Trigonal CaAl2Ge2O8 from first principles

CaAl2Ge2O8 was derived from SrAl2Ge2O8 (P-3; itself a constructed crystal) by replacing Sr by Ca.

How was it computed?
r2SCAN: meta-GGA DFT (our DFT code), gave the structure
HSE06: hybrid DFT (VASP), at the r2SCAN geometry

Computing times, on virtual CPUs of a shared AMD EPYC server
Method | k-points | One run
r2SCAN (our DFT code) | 6×6×4 | 33 s on 1 CPU
SCAN (VASP) | 6×6×4 | not given
mTASK (VASP) | 6×6×4 | not given
DD-RSH-CAM (our DFT code) | 3×3×2 | 51 s on 1 CPU
HSE06 (VASP) | 3×3×2 | not given
HSE06+BSE (VASP) | 5×5×3 | not given
One run is the wall time to compute the 13-atom cell from scratch, at fixed geometry with those k-points, plus any analysis of its bands, orbitals and charges, which differs between methods. One run of DD-RSH-CAM (our DFT code) leaves out the run for its permittivity. Semilocal runs correct the energies, forces and stresses of HSE06 (VASP) for a coarse k-mesh, and a single run's time leaves them out. The time of a method with +BSE in its name includes its semilocal bands and screening, but not the run whose gap it borrows.

For the thermal conductivity, force constants were fitted to randomly displaced supercells, with k-meshes of their own, for the phonons' Boltzmann equation with three-phonon, four-phonon and isotope scattering. The crystal is perfect, ordered and at its 0 K volume, and conduction and scattering by electrons are left out. With r2SCAN or PBEsol, half of about 90 measured crystals came within a fifth and nine in ten within a factor of 2, not counting the softest and most anharmonic, for which no value is given. Heat that tunnels between modes is added, by Wigner's formula. A learned potential lacks long-range dipole forces, and is typically 10 to 25% from DFT. The HSE06 k-mesh is coarse, which can put its gap about 0.05 eV off.

Where are the atoms?
data_CaAl2Ge2O8
_symmetry_space_group_name_H-M 'P-3'
_symmetry_Int_Tables_number 147
_cell_length_a 5.233
_cell_length_b 5.233
_cell_length_c 7.495
_cell_angle_alpha 90
_cell_angle_beta 90
_cell_angle_gamma 120
loop_
_atom_site_label
_atom_site_fract_x
_atom_site_fract_y
_atom_site_fract_z
O1 0.6667 0.3333 0.4995
O2 0.3749 0.0009 0.1879
Al1 0.3333 0.6667 0.2736
Ge1 0.6667 0.3333 0.273
Ca1 0 0 0

What is known of its stability?
At 0 K, r2SCAN finds no imaginary vibration at the zone centre.

What does the calculation predict?
Method | Band gap (eV) | Formation energy (eV/atom) | Volume per atom (Å³) | Mean lattice thermal conductivity at 300 K (W/(m K))
r2SCAN | 4.50 | −2.659 | 13.68 | 6.44
HSE06 | 5.68 | n/a | n/a | n/a

In r2SCAN the gap is indirect; the valence edge is mainly O p. The hybrid DD-RSH-CAM in our DFT code disagrees on the band gap, giving 8.29 eV. PBEsol in our DFT code disagrees on the mean lattice thermal conductivity at 300 K, giving 3.98 W/(m K). Excitons were added by the Bethe-Salpeter equation (HSE06+BSE, in VASP), on PBEsol bands moved rigidly to the gap of HSE06. In tests, such excitons' binding energies lay up to 35% above those of published calculations. The ions are held still. In a polar crystal their screening weakens the real binding, at times severalfold if it is well under 1 eV. The equation's k-mesh and limited bands can put its refractive index 5% off, or 10% near the absorption edge. HSE06's gap is often 1 to 3 eV too narrow in a wide-gap crystal, and about 1 eV in a thin film, which puts the excitons too low by as much, and an index up to 15% too high. In HSE06+BSE, the lowest direct exciton's binding energy is 0.93 eV, the lowest bright exciton's energy is 4.86 eV and the mean refractive index at 589 nm is 1.74. The binding energy counts from the smallest direct gap, and that exciton is bright.